Relaxed crystal structures

La2Re2I (P63/mmc), relaxed in r2SCAN+rVV10:
{"group": "P6_3/mmc", "cell": {"a": 4.207, "c": 18.594}, "sites": [["La", "4e", 0, 0, 0.1142], ["Re", "4f", "1/3", "2/3", 0.5144], ["I", "2c", "1/3", "2/3", 0.25]]}

La2Al2I (P63/mmc), relaxed in r2SCAN+rVV10:
{"group": "P6_3/mmc", "cell": {"a": 4.382, "c": 17.659}, "sites": [["La", "4e", 0, 0, 0.1192], ["Al", "4f", "1/3", "2/3", 0.5064], ["I", "2c", "1/3", "2/3", 0.25]]}

Sr2Ga2I (P63/mmc), relaxed in r2SCAN+rVV10:
{"group": "P6_3/mmc", "cell": {"a": 4.397, "c": 18.05}, "sites": [["Sr", "4e", 0, 0, 0.1172], ["Ga", "4f", "1/3", "2/3", 0.5088], ["I", "2c", "1/3", "2/3", 0.25]]}

K2Hg2I (P63/mmc), relaxed in r2SCAN+rVV10:
{"group": "P6_3/mmc", "cell": {"a": 5.06, "c": 16.643}, "sites": [["K", "4e", 0, 0, 0.1287], ["Hg", "4f", "1/3", "2/3", 0.5059], ["I", "2c", "1/3", "2/3", 0.25]]}

KHg2 (P6/mmm), relaxed in r2SCAN+rVV10:
{"group": "P6/mmm", "cell": {"a": 5.334, "c": 3.498}, "sites": [["K", "1a", 0, 0, 0], ["Hg", "2d", "1/3", "2/3", 0.5]]}

NaSn2As2 (P63/mmc), relaxed in r2SCAN+rVV10:
{"group": "P6_3/mmc", "cell": {"a": 4.009, "c": 18.503}, "sites": [["As", "4e", 0, 0, 0.1391], ["Sn", "4f", "1/3", "2/3", 0.5657], ["Na", "2c", "1/3", "2/3", 0.25]]}

Sr2Zn2I (P63/mmc), relaxed in r2SCAN+rVV10:
{"group": "P6_3/mmc", "cell": {"a": 4.439, "c": 17.972}, "sites": [["Sr", "4e", 0, 0, 0.1134], ["Zn", "4f", "1/3", "2/3", 0.5012], ["I", "2c", "1/3", "2/3", 0.25]]}

Ba2Zn2I (P63/mmc), relaxed in r2SCAN+rVV10:
{"group": "P6_3/mmc", "cell": {"a": 4.583, "c": 18.932}, "sites": [["Ba", "4e", 0, 0, 0.1148], ["Zn", "4f", "1/3", "2/3", 0.5005], ["I", "2c", "1/3", "2/3", 0.25]]}

Sr2Zn2Br (P63/mmc), relaxed in PBEsol:
{"group": "P6_3/mmc", "cell": {"a": 4.378, "c": 17.025}, "sites": [["Sr", "4e", 0, 0, 0.1184], ["Zn", "4f", "1/3", "2/3", 0.5008], ["Br", "2c", "1/3", "2/3", 0.25]]}

Sr2Hg2I (P63/mmc), relaxed in PBEsol:
{"group": "P6_3/mmc", "cell": {"a": 4.795, "c": 17.408}, "sites": [["Sr", "4e", 0, 0, 0.113], ["Hg", "4f", "1/3", "2/3", 0.5028], ["I", "2c", "1/3", "2/3", 0.25]]}

Sr2Cd2I (P63/mmc), relaxed in r2SCAN+rVV10:
{"group": "P6_3/mmc", "cell": {"a": 4.775, "c": 17.991}, "sites": [["Sr", "4e", 0, 0, 0.117], ["Cd", "4f", "1/3", "2/3", 0.5031], ["I", "2c", "1/3", "2/3", 0.25]]}

Ba2Cd2I (P63/mmc), relaxed in r2SCAN+rVV10:
{"group": "P6_3/mmc", "cell": {"a": 4.89, "c": 18.889}, "sites": [["Ba", "4e", 0, 0, 0.1194], ["Cd", "4f", "1/3", "2/3", 0.5012], ["I", "2c", "1/3", "2/3", 0.25]]}

La2Ru2I (P63/mmc), relaxed in PBEsol:
{"group": "P6_3/mmc", "cell": {"a": 4.268, "c": 17.586}, "sites": [["La", "4e", 0, 0, 0.107], ["Ru", "4f", "1/3", "2/3", 0.4997], ["I", "2c", "1/3", "2/3", 0.25]]}

Sr2Zn2Br (P63/mmc), relaxed in r2SCAN+rVV10:
{"group": "P6_3/mmc", "cell": {"a": 4.381, "c": 17.271}, "sites": [["Sr", "4e", 0, 0, 0.1194], ["Zn", "4f", "1/3", "2/3", 0.5014], ["Br", "2c", "1/3", "2/3", 0.25]]}

Sr2Zn2I (R-3m), relaxed in r2SCAN+rVV10:
{"group": "R-3m", "cell": {"a": 4.446, "c": 26.803}, "sites": [["Sr", "6c", 0, 0, 0.4238], ["Zn", "6c", 0, 0, 0.1675], ["I", "3a", 0, 0, 0]]}

Sr2Zn2I (P-6m2), relaxed in r2SCAN+rVV10:
{"group": "P-6m2", "cell": {"a": 4.443, "c": 8.968}, "sites": [["Sr", "2g", 0, 0, 0.2275], ["Zn", "1c", "1/3", "2/3", 0], ["Zn", "1e", "2/3", "1/3", 0], ["I", "1d", "1/3", "2/3", 0.5]]}
